Relaxed point defects in MnTiO4 (P21212)

Each is one defect in a periodic cell, named by the atoms that it adds and removes. Nearby atoms may have rearranged, and its site needn't be the most stable one. Unless it was free, the lattice is the bulk crystal's, which may come from another functional.

One O vacancy (Mn20O79Ti20), relaxed in r2SCAN:
119
Lattice="-4.8546 8.8045 0 9.7092 4.4023 0 -14.5638 -4.4023 -10.8128" pbc="T T T"
Mn -12.054 -2.121 -10.303
Mn -16.989 2.198 -10.284
Mn -12.13 2.198 -10.284
Mn -7.247 2.176 -10.284
Mn -12.153 6.575 -10.284
O -10.396 -1.055 -10.056
O -13.711 1.149 -10.106
O -8.828 1.168 -10.101
O -5.59 3.145 -10.113
O -15.401 3.233 -10.115
O -10.536 3.235 -10.11
O -13.732 5.551 -10.111
O -8.863 5.553 -10.101
O -10.578 7.606 -10.111
O -11.344 -3.187 -8.884
O -12.978 -1.26 -8.87
O -11.332 1.207 -8.86
O -6.397 1.185 -8.884
O -12.933 3.193 -8.867
O -8.041 3.187 -8.851
O -11.338 5.583 -8.871
O -6.49 5.609 -8.858
O -8.103 7.638 -8.898
O -8.047 -1.228 -8.847
Ti -14.557 2.204 -8.653
Ti -9.696 2.209 -8.65
Ti -9.736 6.628 -8.676
Ti -9.698 -2.189 -8.643
Ti -4.926 2.352 -8.44
Ti -7.283 0.005 -7.577
Ti -12.139 4.4 -7.565
Ti -2.423 4.408 -7.561
Ti -7.374 4.473 -7.57
Ti -7.261 8.822 -7.583
O -8.909 0.991 -7.352
O -4.06 0.989 -7.401
O -5.648 7.815 -7.363
O -10.519 -1.002 -7.335
O -5.657 -1.001 -7.345
O -10.505 3.404 -7.343
O -5.715 3.446 -7.278
O -13.757 5.398 -7.342
O -8.948 5.422 -7.336
O -4.066 5.392 -7.349
O -8.121 -1.035 -6.104
O -1.59 1.047 -6.114
O -6.435 1.055 -6.121
O -8.138 3.377 -6.097
O -3.293 3.36 -6.117
O -11.31 5.44 -6.096
O -1.599 5.438 -6.106
O -6.455 5.467 -6.11
O -8.125 7.768 -6.121
O -3.272 7.758 -6.099
Mn -4.855 -0.01 -5.943
Mn -9.734 4.397 -5.913
Mn -4.86 4.444 -5.899
Mn 0 4.4 -5.929
Mn -4.855 8.801 -5.934
Mn -7.287 2.211 -4.878
Mn -2.425 2.209 -4.879
Mn 2.421 2.206 -4.872
Mn -7.292 6.611 -4.882
Mn -2.433 6.609 -4.864
O -5.701 -1.152 -4.708
O -4.014 1.168 -4.726
O -0.839 3.247 -4.702
O -5.703 3.26 -4.698
O -8.887 5.564 -4.703
O -4.01 5.559 -4.713
O 0.838 5.566 -4.709
O -5.702 7.636 -4.737
O -0.851 7.643 -4.7
O -4.019 9.961 -4.696
O -1.626 1.213 -3.475
O -3.222 3.204 -3.469
O 1.627 3.2 -3.459
O -6.502 5.586 -3.488
O -1.632 5.608 -3.456
O 3.224 5.612 -3.472
O -8.111 7.607 -3.484
O -3.234 7.596 -3.451
O 1.622 7.592 -3.463
O -1.638 10.013 -3.459
Ti -4.848 2.201 -3.247
Ti 0.009 2.192 -3.225
Ti -4.87 6.606 -3.232
Ti -0.002 6.591 -3.225
Ti -0.008 10.995 -3.231
Ti -2.452 -0.001 -2.197
Ti -2.425 4.395 -2.152
Ti 2.451 4.41 -2.164
Ti 2.439 8.803 -2.178
O -5.745 7.745 -2.072
Ti -2.434 8.815 -2.138
O 5.648 5.412 -1.964
O 0.795 1.009 -1.893
O -0.793 3.407 -1.94
O 4.059 3.404 -1.922
O -4.051 5.396 -1.936
O 0.803 5.396 -1.938
O -0.801 7.8 -1.945
O 4.066 7.808 -1.943
O 0.805 9.792 -1.945
O -1.601 1.035 -0.708
O 1.579 3.356 -0.712
O 6.453 3.359 -0.703
O -1.578 5.424 -0.676
O 3.272 5.444 -0.694
O -3.263 7.771 -0.671
O 1.594 7.753 -0.7
O 6.457 7.758 -0.688
O -1.566 9.836 -0.709
O 3.27 9.833 -0.7
Mn -4.909 8.733 -0.556
Mn 0.022 4.394 -0.53
Mn 4.889 4.412 -0.514
Mn 0.004 8.792 -0.537
Mn 4.864 8.798 -0.528
